Relaxed structures from a DFT study of the reaction Mg(C5H5)2(g) + H* → MgC5H5* + C5H6(g) (exchange with a surface group; the molecule's C atom bonds to the surface group's H atom, and the rest of the molecule stays on the surface) at a surface P atom on H-covered GaP(001)-2×2

They can include metastable forms and reference structures, such as a clean host or a free molecule. Learned potentials proposed many of the starting structures, and made any amorphous part.

A slab (Ga24H16P32), relaxed in r2SCAN+rVV10 with the first 28 atoms held:
72
Lattice="10.8736 0 0 0 10.8736 0 0 0 27.5" pbc="T T F"
H 0.59 0.59 6
H 6.027 0.59 6
H 2.128 2.128 6
H 7.565 2.128 6
H 4.846 4.846 6
H 10.283 4.846 6
H 0.59 6.027 6
H 6.027 6.027 6
H 2.128 7.565 6
H 7.565 7.565 6
H 4.846 10.283 6
H 10.283 10.283 6
P 1.359 1.359 6.929
P 6.796 1.359 6.929
P 4.078 4.078 6.929
P 9.514 4.078 6.929
P 1.359 6.796 6.929
P 6.796 6.796 6.929
P 4.078 9.514 6.929
P 9.514 9.514 6.929
Ga 2.718 0 8.288
Ga 8.155 0 8.288
Ga 0 2.718 8.288
Ga 5.437 2.718 8.288
Ga 2.718 5.437 8.288
Ga 8.155 5.437 8.288
Ga 0 8.155 8.288
Ga 5.437 8.155 8.288
P 9.466 1.433 9.65
P 6.869 4.029 9.641
P 1.351 4.113 9.643
P 4.029 6.87 9.65
P 1.431 9.466 9.64
P 6.789 9.548 9.643
P 4.114 1.35 9.652
P 9.55 6.787 9.652
Ga 0.031 0.024 10.841
Ga 5.468 5.462 10.839
Ga 2.771 2.778 10.896
Ga 8.208 8.214 10.898
Ga 5.475 0.022 11.127
Ga 0.038 5.459 11.127
Ga 8.207 2.785 11.166
Ga 2.769 8.222 11.165
P 1.392 1.39 12.138
P 6.829 6.827 12.139
P 4.13 4.129 12.171
P 9.566 9.566 12.174
P 6.836 1.398 12.574
P 9.564 4.126 12.604
P 1.4 6.836 12.574
P 4.127 9.561 12.603
Ga 2.69 0.26 13.723
Ga 0.109 2.536 13.723
Ga 5.269 2.821 13.729
Ga 2.973 5.421 13.73
Ga 8.126 5.697 13.722
Ga 5.547 7.973 13.723
Ga 10.707 8.257 13.731
Ga 8.41 10.86 13.732
P 2.034 3.485 14.837
P 7.472 8.922 14.839
P 6.206 4.752 14.851
P 0.769 10.189 14.851
P 3.603 1.915 15.146
P 9.04 7.35 15.149
P 10.073 0.888 15.161
P 4.636 6.325 15.16
H 1.692 3.815 16.17
H 6.546 4.426 16.185
H 7.124 9.251 16.17
H 1.11 9.862 16.184

A slab (C10Ga24H26MgP32), relaxed in r2SCAN+rVV10 with the first 28 atoms held:
93
Lattice="10.8736 0 0 0 10.8736 0 0 0 27.5" pbc="T T F"
H 0.59 0.59 6
H 6.027 0.59 6
H 2.128 2.128 6
H 7.565 2.128 6
H 4.846 4.846 6
H 10.283 4.846 6
H 0.59 6.027 6
H 6.027 6.027 6
H 2.128 7.565 6
H 7.565 7.565 6
H 4.846 10.283 6
H 10.283 10.283 6
P 1.359 1.359 6.929
P 6.796 1.359 6.929
P 4.078 4.078 6.929
P 9.514 4.078 6.929
P 1.359 6.796 6.929
P 6.796 6.796 6.929
P 4.078 9.514 6.929
P 9.514 9.514 6.929
Ga 2.718 0 8.288
Ga 8.155 0 8.288
Ga 0 2.718 8.288
Ga 5.437 2.718 8.288
Ga 2.718 5.437 8.288
Ga 8.155 5.437 8.288
Ga 0 8.155 8.288
Ga 5.437 8.155 8.288
P 9.462 1.431 9.647
P 6.864 4.029 9.64
P 1.354 4.109 9.64
P 4.031 6.873 9.647
P 1.432 9.469 9.64
P 6.789 9.549 9.649
P 4.118 1.347 9.656
P 9.547 6.79 9.652
Ga 0.024 0.02 10.839
Ga 5.473 5.469 10.84
Ga 2.773 2.776 10.898
Ga 8.208 8.215 10.91
Ga 5.476 0.02 11.14
Ga 0.037 5.458 11.114
Ga 8.191 2.769 11.159
Ga 2.784 8.235 11.158
P 1.383 1.392 12.132
P 4.127 4.138 12.167
P 6.823 6.832 12.15
P 9.562 9.571 12.184
P 1.409 6.85 12.541
P 6.839 1.386 12.601
P 9.547 4.115 12.571
P 4.137 9.558 12.627
Ga 2.659 0.25 13.718
Ga 0.071 2.536 13.696
Ga 5.28 2.85 13.726
Ga 2.973 5.461 13.703
Ga 8.138 5.68 13.705
Ga 10.724 8.244 13.71
Ga 5.585 7.981 13.779
Ga 8.404 10.82 13.787
H 5.36 0.134 14.839
P 1.941 3.579 14.777
P 6.211 4.757 14.862
P 7.541 8.854 14.91
P 0.766 10.182 14.861
P 3.509 2.01 15.082
P 9.112 7.279 15.122
P 10.083 0.893 15.171
P 4.63 6.316 15.171
C 5.493 0.022 15.905
H 1.609 3.893 16.113
H 6.54 4.418 16.195
H 1.121 9.869 16.195
H 7.269 9.113 16.268
H 7.104 1.502 16.363
H 4.055 9.263 16.416
C 6.422 0.734 16.702
C 4.813 9.968 16.731
Mg 4.209 1.299 17.577
H 1.281 2.281 17.806
H 3.183 4.21 17.827
C 6.339 0.222 18.016
C 5.348 10.084 18.034
C 2.192 2.284 18.39
C 3.187 3.293 18.401
H 6.921 0.553 18.863
H 5.044 9.51 18.896
C 2.585 1.273 19.301
C 4.193 2.904 19.319
H 2.026 0.378 19.533
H 5.077 3.472 19.568
C 3.816 1.66 19.881
H 4.375 1.102 20.617

A slab (C10Ga24H26MgP32), relaxed in r2SCAN+rVV10 with the first 28 atoms held:
93
Lattice="10.8736 0 0 0 10.8736 0 0 0 27.5" pbc="T T F"
H 0.59 0.59 6
H 6.027 0.59 6
H 2.128 2.128 6
H 7.565 2.128 6
H 4.846 4.846 6
H 10.283 4.846 6
H 0.59 6.027 6
H 6.027 6.027 6
H 2.128 7.565 6
H 7.565 7.565 6
H 4.846 10.283 6
H 10.283 10.283 6
P 1.359 1.359 6.929
P 6.796 1.359 6.929
P 4.078 4.078 6.929
P 9.514 4.078 6.929
P 1.359 6.796 6.929
P 6.796 6.796 6.929
P 4.078 9.514 6.929
P 9.514 9.514 6.929
Ga 2.718 0 8.288
Ga 8.155 0 8.288
Ga 0 2.718 8.288
Ga 5.437 2.718 8.288
Ga 2.718 5.437 8.288
Ga 8.155 5.437 8.288
Ga 0 8.155 8.288
Ga 5.437 8.155 8.288
P 9.463 1.43 9.647
P 6.865 4.028 9.639
P 1.354 4.109 9.64
P 4.03 6.872 9.646
P 1.432 9.469 9.64
P 6.789 9.548 9.649
P 4.118 1.345 9.656
P 9.547 6.79 9.652
Ga 0.023 0.019 10.84
Ga 5.473 5.468 10.838
Ga 2.771 2.774 10.898
Ga 8.208 8.215 10.911
Ga 5.475 0.017 11.14
Ga 0.037 5.457 11.114
Ga 8.192 2.768 11.159
Ga 2.784 8.235 11.158
P 1.381 1.392 12.135
P 6.824 6.83 12.149
P 4.128 4.137 12.164
P 9.562 9.57 12.186
P 1.409 6.849 12.541
P 6.839 1.383 12.6
P 9.548 4.113 12.57
P 4.136 9.556 12.628
Ga 2.659 0.249 13.721
Ga 0.069 2.536 13.699
Ga 5.282 2.849 13.722
Ga 2.975 5.459 13.7
Ga 8.14 5.678 13.703
Ga 10.725 8.243 13.712
Ga 5.586 7.977 13.779
Ga 8.403 10.819 13.787
H 5.377 0.151 14.831
P 1.941 3.58 14.777
P 6.215 4.751 14.857
P 7.541 8.85 14.911
P 0.763 10.184 14.865
P 3.511 2.012 15.08
P 9.114 7.277 15.121
P 10.079 0.893 15.174
P 4.633 6.308 15.169
C 5.457 10.861 15.894
H 1.617 3.901 16.114
H 6.541 4.405 16.191
H 1.121 9.872 16.199
H 7.266 9.105 16.269
H 3.993 9.21 16.254
H 7.041 1.439 16.502
C 4.737 9.894 16.638
C 6.344 0.657 16.771
Mg 4.076 1.17 17.56
H 1.118 2.116 17.628
H 2.998 4.032 17.988
C 5.206 9.944 17.97
C 6.194 0.081 18.052
C 1.977 2.063 18.282
C 2.959 3.066 18.472
H 4.86 9.327 18.785
H 6.733 0.368 18.943
C 2.298 0.973 19.128
H 1.727 0.061 19.23
C 3.886 2.594 19.435
C 3.472 1.304 19.845
H 4.742 3.135 19.809
H 3.969 0.68 20.572

A slab (C10Ga24H26MgP32), relaxed in r2SCAN+rVV10 with the first 28 atoms held:
93
Lattice="10.8736 0 0 0 10.8736 0 0 0 27.5" pbc="T T F"
H 0.59 0.59 6
H 6.027 0.59 6
H 2.128 2.128 6
H 7.565 2.128 6
H 4.846 4.846 6
H 10.283 4.846 6
H 0.59 6.027 6
H 6.027 6.027 6
H 2.128 7.565 6
H 7.565 7.565 6
H 4.846 10.283 6
H 10.283 10.283 6
P 1.359 1.359 6.929
P 6.796 1.359 6.929
P 4.078 4.078 6.929
P 9.514 4.078 6.929
P 1.359 6.796 6.929
P 6.796 6.796 6.929
P 4.078 9.514 6.929
P 9.514 9.514 6.929
Ga 2.718 0 8.288
Ga 8.155 0 8.288
Ga 0 2.718 8.288
Ga 5.437 2.718 8.288
Ga 2.718 5.437 8.288
Ga 8.155 5.437 8.288
Ga 0 8.155 8.288
Ga 5.437 8.155 8.288
P 6.869 4.028 9.64
P 1.352 4.111 9.642
P 1.431 9.466 9.64
P 6.79 9.547 9.643
P 4.115 1.349 9.651
P 9.463 1.435 9.651
P 9.551 6.785 9.651
P 4.028 6.87 9.65
Ga 0.03 0.024 10.839
Ga 5.469 5.459 10.838
Ga 2.773 2.777 10.898
Ga 8.207 8.211 10.899
Ga 5.475 0.019 11.125
Ga 0.038 5.456 11.125
Ga 8.204 2.785 11.168
Ga 2.767 8.222 11.166
P 1.393 1.39 12.135
P 6.829 6.823 12.138
P 4.131 4.128 12.171
P 9.566 9.563 12.17
P 6.834 1.397 12.576
P 9.563 4.126 12.606
P 1.398 6.833 12.572
P 4.127 9.562 12.601
Ga 2.692 0.26 13.72
Ga 0.112 2.538 13.719
Ga 5.266 2.818 13.732
Ga 2.973 5.423 13.727
Ga 8.126 5.698 13.728
Ga 5.544 7.972 13.719
Ga 10.705 8.251 13.727
Ga 8.407 10.854 13.726
P 2.029 3.495 14.833
P 7.46 8.926 14.833
P 0.777 10.179 14.841
P 6.207 4.747 14.851
P 10.082 0.878 15.146
P 3.591 1.92 15.147
P 9.032 7.361 15.149
P 4.637 6.322 15.158
H 6.821 1.217 16.182
H 1.689 3.836 16.162
H 9.724 4.107 16.187
H 6.546 4.419 16.185
H 7.102 9.25 16.162
H 1.113 9.86 16.178
C 6.863 1.222 17.263
C 9.711 4.072 17.269
H 0.359 2.507 17.744
H 8.436 10.577 17.721
H 5.306 2.724 17.805
H 8.198 5.625 17.792
C 7.703 0.413 18.074
C 6.07 2.029 18.12
C 10.517 3.24 18.089
C 8.895 4.866 18.116
Mg 8.309 2.625 18.421
C 7.428 0.722 19.429
C 10.197 3.52 19.441
C 6.422 1.721 19.457
C 9.193 4.521 19.457
H 7.899 0.269 20.289
H 5.988 2.16 20.344
H 10.644 3.054 20.307
H 8.745 4.958 20.337

A slab (C5Ga24H20MgP32), relaxed in r2SCAN+rVV10 with the first 28 atoms held:
82
Lattice="10.8736 0 0 0 10.8736 0 0 0 27.5" pbc="T T F"
H 0.59 0.59 6
H 6.027 0.59 6
H 2.128 2.128 6
H 7.565 2.128 6
H 4.846 4.846 6
H 10.283 4.846 6
H 0.59 6.027 6
H 6.027 6.027 6
H 2.128 7.565 6
H 7.565 7.565 6
H 4.846 10.283 6
H 10.283 10.283 6
P 1.359 1.359 6.929
P 6.796 1.359 6.929
P 4.078 4.078 6.929
P 9.514 4.078 6.929
P 1.359 6.796 6.929
P 6.796 6.796 6.929
P 4.078 9.514 6.929
P 9.514 9.514 6.929
Ga 2.718 0 8.288
Ga 8.155 0 8.288
Ga 0 2.718 8.288
Ga 5.437 2.718 8.288
Ga 2.718 5.437 8.288
Ga 8.155 5.437 8.288
Ga 0 8.155 8.288
Ga 5.437 8.155 8.288
P 6.871 4.029 9.64
P 1.339 4.114 9.639
P 4.025 6.882 9.643
P 1.431 9.468 9.642
P 6.794 9.536 9.648
P 4.116 1.346 9.651
P 9.475 1.43 9.65
P 9.547 6.789 9.657
Ga 5.476 5.482 10.824
Ga 0.034 0.02 10.851
Ga 2.76 2.773 10.88
Ga 8.201 8.199 10.926
Ga 5.48 0.014 11.122
Ga 0.026 5.458 11.133
Ga 8.221 2.783 11.159
Ga 2.767 8.226 11.167
P 4.086 4.175 12.111
P 1.413 1.381 12.152
P 6.839 6.793 12.17
P 9.56 9.57 12.183
P 6.845 1.395 12.551
P 9.559 4.121 12.619
P 1.389 6.844 12.568
P 4.147 9.546 12.613
Ga 5.349 2.954 13.588
Ga 2.698 0.217 13.731
Ga 0.111 2.533 13.713
Ga 2.99 5.467 13.716
Ga 5.547 7.934 13.748
Ga 10.691 8.244 13.732
Ga 8.405 10.86 13.746
Ga 8.072 5.625 13.799
P 2.035 3.528 14.808
P 7.468 8.912 14.85
P 0.772 10.179 14.865
P 3.645 1.994 15.027
P 6.228 4.655 15.024
P 10.088 0.891 15.164
P 4.646 6.279 15.182
P 9.034 7.339 15.153
H 1.719 3.816 16.157
H 7.124 9.231 16.185
H 1.109 9.858 16.201
Mg 5.555 2.86 16.73
H 7.674 0.663 17.003
C 7.02 1.274 17.608
H 5.168 0.038 17.789
C 5.709 0.94 18.037
H 8.292 3.056 18.027
C 7.358 2.533 18.168
C 5.231 1.998 18.848
C 6.255 2.984 18.929
H 4.272 2.036 19.343
H 6.205 3.904 19.493
